Relaxed surfaces of V3B4S (P-6m2)

Miller indices refer to the conventional cell with roughly a = 3.0 Å, c = 9.2 Å. A slab's termination, or an adsorbate's site, needn't be the most stable one. Unless it was free, the lattice is the bulk crystal's, which may come from another functional.

A (10-13) slab (24 B, 6 S and 18 V atoms), relaxed in r2SCAN with the first 16 atoms held:
48
Lattice="3.0242 0 0 1.5121 12.0354 0 0 0 25.1664" pbc="T T F"
B 3.024 9.182 11.248
S 3.024 1.173 11.26
B 1.512 5.2 11.273
V 1.512 10.853 11.535
V 1.512 2.959 11.647
V 3.024 6.906 11.591
B 3.024 4.63 11.935
B 1.512 8.612 11.909
B 1.512 7.473 13.232
S 3.024 11.499 13.244
B 3.024 3.49 13.257
V 3.024 9.143 13.519
V 3.024 1.249 13.631
V 1.512 5.196 13.575
B 1.512 2.921 13.919
B 3.024 6.902 13.893
S 3.024 4.696 7.127
B 1.512 0.524 7.321
B 1.512 8.619 7.386
V 3.024 2.101 7.7
B 1.512 11.938 7.722
V 1.512 6.367 7.783
B 3.024 8.017 7.763
V 3.024 10.256 7.772
S 1.512 2.895 9.227
B 3.024 6.939 9.295
B 1.512 10.888 9.262
V 1.512 0.543 9.555
V 3.024 4.711 9.625
V 1.512 8.619 9.652
B 1.512 6.351 9.948
B 3.024 10.325 9.937
B 1.512 1.789 15.23
B 3.024 5.76 15.204
S 1.512 9.775 15.263
V 3.024 3.484 15.508
V 1.512 7.409 15.56
V 3.024 11.589 15.568
B 3.024 1.214 15.916
B 1.512 5.18 15.91
B 3.024 0.153 17.446
V 1.512 1.838 17.399
V 3.024 5.68 17.355
B 1.512 4.102 17.454
S 3.024 8.042 17.545
V 1.512 9.97 17.466
B 3.024 3.472 17.789
B 3.024 11.538 17.824

A (0001) slab (16 B, 4 S and 12 V atoms), relaxed in r2SCAN:
32
Lattice="3.0242 0 0 0 5.238 0 0 0 32.7938" pbc="T T F"
S 1.512 4.376 7.361
V 0 5.17 8.928
V 1.512 2.682 8.972
B 1.512 0.875 10.317
B 0 1.736 10.267
B 0 3.486 10.319
B 1.512 4.367 10.375
V 0 0.015 11.85
V 1.512 2.609 11.841
B 1.512 0.871 13.335
B 0 1.748 13.334
B 0 3.494 13.333
B 1.512 4.363 13.332
V 0 0.003 14.796
V 1.512 2.615 14.791
S 0 1.747 16.397
S 1.512 4.366 16.397
V 1.512 2.622 17.998
V 0 5.234 18.003
B 1.512 0.875 19.461
B 0 1.744 19.462
B 0 3.49 19.459
B 1.512 4.367 19.46
V 1.512 2.634 20.944
V 0 5.228 20.952
B 0 1.748 22.419
B 1.512 0.867 22.475
B 0 3.494 22.476
B 1.512 4.355 22.526
V 0 0.063 23.822
V 1.512 2.551 23.865
S 0 1.757 25.433

A (10-12) slab (20 B, 5 S and 15 V atoms), relaxed in r2SCAN with the first 13 atoms held:
40
Lattice="3.0242 0 0 0 10.5145 0 0 0 25.2427" pbc="T T F"
S 0 2.213 11.107
B 0 5.735 11.117
V 1.512 4.04 11.15
V 0 10.466 11.822
B 1.512 8.771 11.855
B 0 4.865 12.631
V 1.512 6.6 12.621
B 0 8.336 12.611
S 1.512 0.908 13.378
V 0 2.735 13.421
B 1.512 4.43 13.388
B 0 7.466 14.126
V 1.512 9.161 14.093
B 1.512 0.684 7.35
V 0 2.242 7.443
B 0 0.175 7.87
B 0 7.446 8.167
V 1.512 9.109 8.262
S 1.512 3.573 8.606
B 1.512 6.934 8.637
V 0 5.385 8.982
V 1.512 1.254 9.529
B 0 10.037 9.595
B 1.512 6.177 10.368
V 0 7.902 10.409
B 1.512 9.634 10.36
B 1.512 3.575 14.887
V 0 5.31 14.855
B 1.512 7.043 14.922
V 1.512 1.453 15.634
B 0 3.148 15.668
S 0 10.148 15.651
V 0 7.857 16.41
B 1.512 6.209 16.55
V 1.512 4.023 17.009
B 0 5.706 17.097
B 0 2.394 17.372
V 0 0.213 17.773
B 1.512 1.832 17.858
S 1.512 8.883 18.154

A (11-22) slab (32 B, 8 S and 24 V atoms), relaxed in r2SCAN:
64
Lattice="5.238 0 0 0 9.6054 0 0 0 26.4659" pbc="T T F"
V 5.203 6.044 7.462
B 1.781 7.186 7.763
B 3.497 7.237 7.789
S 4.388 3.96 7.919
V 0.025 8.624 8.408
B 1.765 0.432 8.703
B 3.479 0.489 8.709
V 2.666 5.423 8.789
V 0.001 1.807 9.196
B 0.9 6.781 9.211
B 4.368 6.797 9.248
S 1.746 3.39 9.422
V 2.615 8.19 9.678
B 0.878 0.017 10.142
B 4.353 0.016 10.143
V 0.017 4.896 10.081
V 2.599 1.377 10.591
B 1.745 6.273 10.635
B 3.486 6.261 10.618
S 4.359 2.902 11.015
V 5.228 7.713 11.106
V 2.595 4.425 11.554
B 1.74 9.139 11.583
B 3.486 9.146 11.579
V 5.225 0.929 12.005
B 0.86 5.782 12.034
B 4.362 5.777 12.038
S 1.745 2.433 12.491
V 2.61 7.232 12.514
V 5.234 3.933 13.013
B 0.862 8.679 13.015
B 4.359 8.663 13.007
V 2.615 0.436 13.453
B 1.74 5.311 13.459
B 3.481 5.295 13.451
S 4.364 1.935 13.975
V 5.229 6.742 13.952
B 1.743 8.197 14.428
B 3.479 8.193 14.432
V 2.606 3.44 14.461
B 0.867 4.828 14.887
B 4.359 4.835 14.883
V 5.214 9.549 14.912
V 2.609 6.261 15.36
S 1.74 1.467 15.451
B 0.867 7.713 15.848
B 4.364 7.701 15.831
V 5.218 2.992 15.875
B 1.734 4.353 16.323
B 3.497 4.351 16.324
V 2.636 9.078 16.385
V 5.234 5.784 16.788
S 4.365 0.979 17.044
B 1.749 7.177 17.218
V 2.62 2.561 17.27
B 3.519 7.193 17.255
V 0.047 8.551 17.677
B 0.86 3.88 17.757
B 4.384 3.937 17.763
V 2.644 5.35 18.057
S 1.769 0.409 18.547
B 0.879 6.737 18.677
B 4.4 6.788 18.703
V 2.584 7.93 19.004

A (11-20) slab (28 B, 7 S and 21 V atoms), relaxed in r2SCAN:
56
Lattice="5.238 0 0 0 9.1169 0 0 0 23.6325" pbc="T T F"
S 1.63 4.558 6.835
B 1.789 1.455 7.315
B 3.507 1.505 7.307
B 3.507 7.612 7.307
B 1.789 7.662 7.315
V 0.067 2.858 7.417
V 0.067 6.259 7.417
V 0.015 0 7.475
S 4.337 4.558 8.659
V 2.631 0 8.819
B 0.885 1.484 8.812
B 4.357 1.491 8.825
V 2.589 2.93 8.768
V 2.589 6.187 8.768
B 0.885 7.633 8.812
B 4.357 7.626 8.825
S 1.745 4.558 10.234
V 5.225 0 10.319
B 1.744 1.515 10.323
B 3.483 1.532 10.314
V 5.236 2.973 10.269
V 5.236 6.144 10.269
B 1.744 7.602 10.323
B 3.483 7.585 10.314
V 2.611 0 11.816
B 0.86 1.535 11.816
B 4.359 1.52 11.816
V 2.596 2.975 11.816
S 4.37 4.558 11.816
V 2.596 6.142 11.816
B 0.86 7.582 11.816
B 4.359 7.597 11.816
V 5.225 0 13.313
B 1.744 1.515 13.31
B 3.483 1.532 13.318
B 1.744 7.602 13.31
B 3.483 7.585 13.318
V 5.236 2.973 13.363
S 1.745 4.558 13.398
V 5.236 6.144 13.363
V 2.631 0 14.813
B 0.885 1.484 14.821
B 4.357 1.491 14.808
B 0.885 7.633 14.821
B 4.357 7.626 14.808
V 2.589 2.93 14.865
V 2.589 6.187 14.865
S 4.337 4.558 14.974
V 0.015 0 16.157
V 0.067 2.858 16.215
V 0.067 6.259 16.215
B 1.789 1.455 16.317
B 3.507 1.505 16.325
B 3.507 7.612 16.325
B 1.789 7.662 16.317
S 1.63 4.558 16.797

A (11-21) slab (56 B, 14 S and 42 V atoms), relaxed in r2SCAN:
112
Lattice="5.238 0 0 0 18.4829 0 0 0 25.0019" pbc="T T F"
S 1.782 4.562 7.117
V 0.109 6.106 7.723
V 2.554 15.554 7.688
B 3.53 7.498 7.822
B 1.814 7.559 7.828
B 0.857 16.809 7.825
B 4.367 16.76 7.808
V 0.035 8.921 8.204
V 2.619 18.267 8.231
B 4.357 1.234 8.321
B 0.834 1.29 8.31
B 1.803 10.38 8.265
B 3.519 10.438 8.276
S 1.664 13.5 8.266
V 2.578 2.669 8.591
S 4.38 4.236 8.616
V 0.057 11.749 8.581
V 2.618 5.805 8.983
V 0.013 15.156 9.047
B 4.376 7.248 9.315
B 0.909 7.258 9.307
B 1.725 16.577 9.327
B 3.494 16.563 9.298
V 5.218 18.03 9.538
V 2.652 8.716 9.561
B 1.714 1.032 9.801
B 3.474 1.035 9.801
B 0.903 10.191 9.759
B 4.373 10.189 9.775
V 5.201 2.435 10.045
V 2.608 11.622 9.96
S 4.345 13.249 10.07
S 1.74 3.999 10.256
V 5.234 5.565 10.504
V 2.605 14.858 10.463
B 1.763 6.99 10.791
B 3.5 6.983 10.783
B 0.846 16.252 10.759
B 4.348 16.27 10.774
V 0.008 8.483 11.025
V 2.591 17.768 11.033
B 0.848 0.776 11.292
B 4.342 0.764 11.295
B 1.758 9.982 11.262
B 3.5 9.998 11.256
V 0.006 11.43 11.431
V 2.601 2.206 11.527
S 1.749 13.005 11.648
S 4.369 3.76 11.786
V 2.615 5.319 12.037
V 5.215 14.561 11.971
B 1.726 15.996 12.236
B 3.464 15.985 12.226
B 0.874 6.733 12.261
B 4.375 6.751 12.263
V 2.63 8.252 12.501
V 5.218 17.493 12.501
B 0.874 9.77 12.741
B 4.375 9.753 12.739
B 1.726 0.508 12.766
B 3.464 0.519 12.776
V 5.215 1.943 13.031
V 2.615 11.184 12.965
S 4.369 12.743 13.216
S 1.749 3.499 13.354
V 2.601 14.298 13.475
V 0.006 5.073 13.57
B 1.758 6.522 13.74
B 3.5 6.506 13.746
B 0.848 15.728 13.709
B 4.342 15.74 13.707
V 0.008 8.021 13.977
V 2.591 17.218 13.969
B 4.348 0.233 14.228
B 0.846 0.251 14.243
B 1.763 9.514 14.211
B 3.5 9.521 14.219
V 2.605 1.646 14.539
V 5.234 10.939 14.498
S 1.74 12.505 14.746
S 4.345 3.254 14.932
V 2.608 4.882 15.042
V 5.201 14.068 14.957
B 0.903 6.312 15.242
B 4.373 6.314 15.227
B 1.714 15.471 15.201
B 3.474 15.468 15.201
V 2.652 7.787 15.441
V 5.218 16.957 15.464
B 0.909 9.245 15.695
B 4.376 9.256 15.687
B 1.725 18.41 15.675
B 3.494 18.423 15.704
V 0.013 1.348 15.955
V 2.618 10.699 16.019
V 0.057 4.754 16.421
S 4.38 12.268 16.386
V 2.578 13.835 16.411
S 1.664 3.004 16.736
B 1.803 6.124 16.737
B 3.519 6.065 16.726
B 0.834 15.214 16.692
B 4.357 15.27 16.681
V 0.035 7.583 16.798
V 2.619 16.72 16.771
B 1.814 8.945 17.174
B 3.53 9.005 17.18
B 0.857 18.177 17.177
B 4.367 18.226 17.194
V 2.554 0.949 17.314
V 0.109 10.398 17.279
S 1.782 11.941 17.885

A (22-41) slab (56 B, 14 S and 42 V atoms), relaxed in r2SCAN with the first 43 atoms held:
112
Lattice="5.238 0 0 2.619 18.2964 0 0 0 24.9757" pbc="T T F"
V 5.238 8.836 10.538
B 1.746 10.331 10.662
B 3.492 10.33 10.662
V 5.238 11.779 10.782
S 6.984 13.379 10.915
V 5.238 14.978 11.047
B 3.492 16.427 11.167
B 6.984 16.426 11.167
V 5.238 17.921 11.291
B 0.873 1.12 11.415
B 4.365 1.12 11.415
V 2.619 2.568 11.535
S 4.365 4.168 11.668
V 2.619 5.768 11.801
B 4.365 7.216 11.921
B 6.111 7.216 11.921
V 2.619 8.711 12.045
B 4.365 10.206 12.169
B 6.111 10.205 12.169
V 2.619 11.654 12.289
S 4.365 13.254 12.422
V 2.619 14.853 12.554
B 4.365 16.302 12.674
B 6.111 16.302 12.674
V 2.619 17.797 12.798
B 1.746 0.995 12.922
B 3.492 0.995 12.922
V 5.238 2.443 13.042
S 1.746 4.043 13.175
V 5.238 5.643 13.308
B 1.746 7.091 13.428
B 3.492 7.091 13.428
V 5.238 8.586 13.552
B 1.746 10.081 13.676
B 3.492 10.08 13.676
V 5.238 11.529 13.796
S 6.984 13.129 13.928
V 5.238 14.728 14.061
B 3.492 16.177 14.181
B 6.984 16.177 14.181
V 5.238 17.672 14.305
B 0.873 0.87 14.429
B 4.365 0.87 14.429
V 5.2 6.331 7.425
B 1.772 7.539 7.437
B 3.504 7.587 7.446
S 6.892 13.669 7.492
V 5.269 9.078 7.721
B 1.792 10.548 7.683
B 3.514 10.6 7.674
V 5.305 11.942 7.91
S 4.315 4.359 8.223
V 5.311 15.297 8.189
B 3.509 16.657 8.177
B 7.033 16.709 8.186
B 4.41 1.315 8.414
B 0.886 1.375 8.42
V 5.258 18.145 8.461
V 2.666 2.701 8.636
V 2.65 6.064 8.822
B 6.135 7.476 8.94
B 4.37 7.493 8.966
V 2.628 8.964 9.032
B 4.361 10.452 9.183
B 6.126 10.452 9.17
V 2.596 11.889 9.268
S 4.348 13.515 9.305
V 2.59 15.117 9.528
B 4.361 16.554 9.688
B 6.126 16.562 9.674
V 2.635 18.041 9.8
B 1.742 1.228 9.931
B 3.508 1.238 9.913
V 5.221 2.675 10.028
S 1.738 4.283 10.033
V 5.245 5.903 10.284
B 1.752 7.337 10.439
B 3.488 7.316 10.424
V 2.609 2.327 14.587
S 4.364 3.93 14.723
V 2.594 5.519 14.801
B 4.354 6.95 14.935
B 6.112 6.949 14.938
V 2.628 8.452 15.046
B 4.358 9.941 15.157
B 6.122 9.932 15.171
V 2.588 11.384 15.313
S 4.346 12.992 15.54
V 2.591 14.618 15.576
B 4.363 16.061 15.663
B 6.128 16.069 15.679
V 2.644 17.55 15.788
B 1.75 0.742 15.914
B 3.517 0.732 15.924
V 5.234 2.21 16.126
V 5.212 5.408 16.268
S 1.762 3.814 16.363
B 3.464 6.805 16.435
B 1.757 6.869 16.43
V 5.247 8.339 16.386
B 1.791 9.792 16.657
B 3.503 9.845 16.666
V 5.308 11.202 16.654
V 5.311 14.574 16.934
V 5.259 17.444 17.14
B 3.51 15.908 17.168
B 7.034 15.965 17.17
B 0.901 0.616 17.42
B 4.422 0.556 17.421
V 2.724 2.014 17.407
S 6.891 12.841 17.351
S 4.401 3.605 17.881

A (11-21) slab (28 B, 7 S and 21 V atoms), relaxed in r2SCAN with the first 22 atoms held:
56
Lattice="5.238 0 0 2.619 9.2414 0 0 0 24.7393" pbc="T T F"
B 3.492 7.02 10.501
B 6.984 7.019 10.501
V 5.238 8.499 10.747
B 0.873 0.737 10.992
B 4.365 0.738 10.992
V 2.619 2.171 11.23
S 4.365 3.755 11.492
V 2.619 5.338 11.755
B 4.365 6.772 11.993
B 6.111 6.772 11.993
V 2.619 8.252 12.238
B 1.746 0.49 12.484
B 3.492 0.49 12.484
V 5.238 1.924 12.722
S 1.746 3.507 12.984
V 5.238 5.091 13.247
B 3.492 6.525 13.485
B 6.984 6.524 13.485
V 5.238 8.004 13.73
B 0.873 0.242 13.975
B 4.365 0.243 13.975
V 2.619 1.677 14.213
V 5.202 6.262 7.434
B 7.012 7.465 7.541
B 3.505 7.514 7.558
V 5.272 8.969 7.948
B 0.892 1.245 8.027
B 4.409 1.187 8.023
S 4.317 4.235 8.076
V 2.661 2.553 8.354
V 2.653 5.879 8.803
B 6.134 7.279 9.033
B 4.37 7.294 9.063
V 2.627 8.751 9.255
B 1.741 0.977 9.524
B 3.507 0.991 9.509
V 5.225 2.404 9.739
S 1.738 4.013 9.875
V 5.241 5.599 10.247
S 4.364 3.269 14.515
V 2.593 4.844 14.724
B 4.356 6.262 14.976
B 6.115 6.266 14.98
V 2.638 7.754 15.192
B 4.368 9.23 15.44
B 6.132 9.217 15.451
V 5.23 1.439 15.773
S 1.763 3.02 16.139
V 5.217 4.615 16.175
B 3.467 5.996 16.459
B 1.762 6.063 16.46
V 5.252 7.535 16.541
B 7.039 8.921 16.927
B 3.515 8.982 16.93
V 2.72 1.136 17.028
S 4.404 2.682 17.633

A (22-41) slab (56 B, 14 S and 42 V atoms), relaxed in r2SCAN with the first 42 atoms held:
112
Lattice="5.238 0 0 2.619 18.2964 0 0 0 24.9844" pbc="T T F"
V 5.238 2.693 10.538
S 1.746 4.293 10.671
V 5.238 5.893 10.803
B 1.746 7.341 10.923
B 3.492 7.341 10.923
V 5.238 8.836 11.047
B 1.746 10.331 11.171
B 3.492 10.33 11.171
V 5.238 11.779 11.291
S 6.984 13.379 11.424
V 5.238 14.978 11.557
B 3.492 16.427 11.677
B 6.984 16.426 11.677
V 5.238 17.921 11.801
B 0.873 1.12 11.925
B 4.365 1.12 11.925
V 2.619 2.568 12.045
S 4.365 4.168 12.177
V 2.619 5.768 12.31
B 4.365 7.216 12.43
B 6.111 7.216 12.43
V 2.619 8.711 12.554
B 4.365 10.206 12.678
B 6.111 10.205 12.678
V 2.619 11.654 12.798
S 4.365 13.254 12.931
V 2.619 14.853 13.064
B 4.365 16.302 13.184
B 6.111 16.302 13.184
V 2.619 17.797 13.308
B 1.746 0.995 13.432
B 3.492 0.995 13.432
V 5.238 2.443 13.552
S 1.746 4.043 13.684
V 5.238 5.643 13.817
B 1.746 7.091 13.937
B 3.492 7.091 13.937
V 5.238 8.586 14.061
B 1.746 10.081 14.185
B 3.492 10.08 14.185
V 5.238 11.529 14.305
S 6.984 13.129 14.438
S 1.668 4.555 7.271
V 0.021 0.054 7.531
B 1.796 1.364 7.46
B 3.523 1.417 7.46
V 5.324 2.833 7.69
V 5.31 6.211 7.946
B 1.795 7.622 7.941
B 3.512 7.566 7.932
S 6.914 13.658 8.008
V 5.257 9.069 8.22
B 1.793 10.543 8.181
B 3.51 10.599 8.185
V 5.308 11.937 8.426
B 3.518 16.665 8.637
V 5.304 15.247 8.697
B 7.027 16.7 8.665
V 5.247 18.168 8.864
B 0.89 1.348 8.962
B 4.361 1.361 8.976
V 2.592 2.793 8.993
S 4.349 4.422 9.047
V 2.595 6.028 9.287
B 4.363 7.469 9.443
B 6.128 7.477 9.429
V 2.638 8.958 9.549
B 4.362 10.446 9.689
B 6.128 10.442 9.675
V 2.596 11.887 9.774
S 4.352 13.515 9.815
V 2.62 15.119 10.031
B 6.123 16.546 10.165
B 4.364 16.559 10.182
V 2.618 18.048 10.332
B 1.758 1.247 10.444
B 3.487 1.256 10.438
V 5.22 14.713 14.562
B 3.5 16.165 14.69
B 6.987 16.168 14.676
V 5.246 17.68 14.776
B 0.886 0.851 14.933
B 4.361 0.853 14.917
V 2.598 2.298 15.069
S 4.349 3.904 15.297
V 2.592 5.534 15.336
B 4.361 6.976 15.419
B 6.125 6.98 15.434
V 2.634 8.462 15.558
B 6.126 9.949 15.678
B 4.359 9.954 15.666
V 2.596 11.387 15.826
S 4.369 13.021 16.044
V 2.637 14.597 16.018
B 6.116 16.149 16.239
B 4.38 16.158 16.22
V 2.624 17.53 16.211
B 1.799 0.703 16.414
B 3.502 0.76 16.43
V 5.308 2.123 16.412
V 5.309 5.486 16.691
B 3.508 6.824 16.924
B 1.791 6.877 16.924
V 5.253 8.357 16.89
S 1.657 3.753 17.104
B 1.791 9.806 17.167
B 3.506 9.862 17.173
V 5.309 11.219 17.162
V 5.276 14.603 17.432
B 3.487 15.866 17.63
B 7.1 15.944 17.566
S 6.899 12.843 17.869
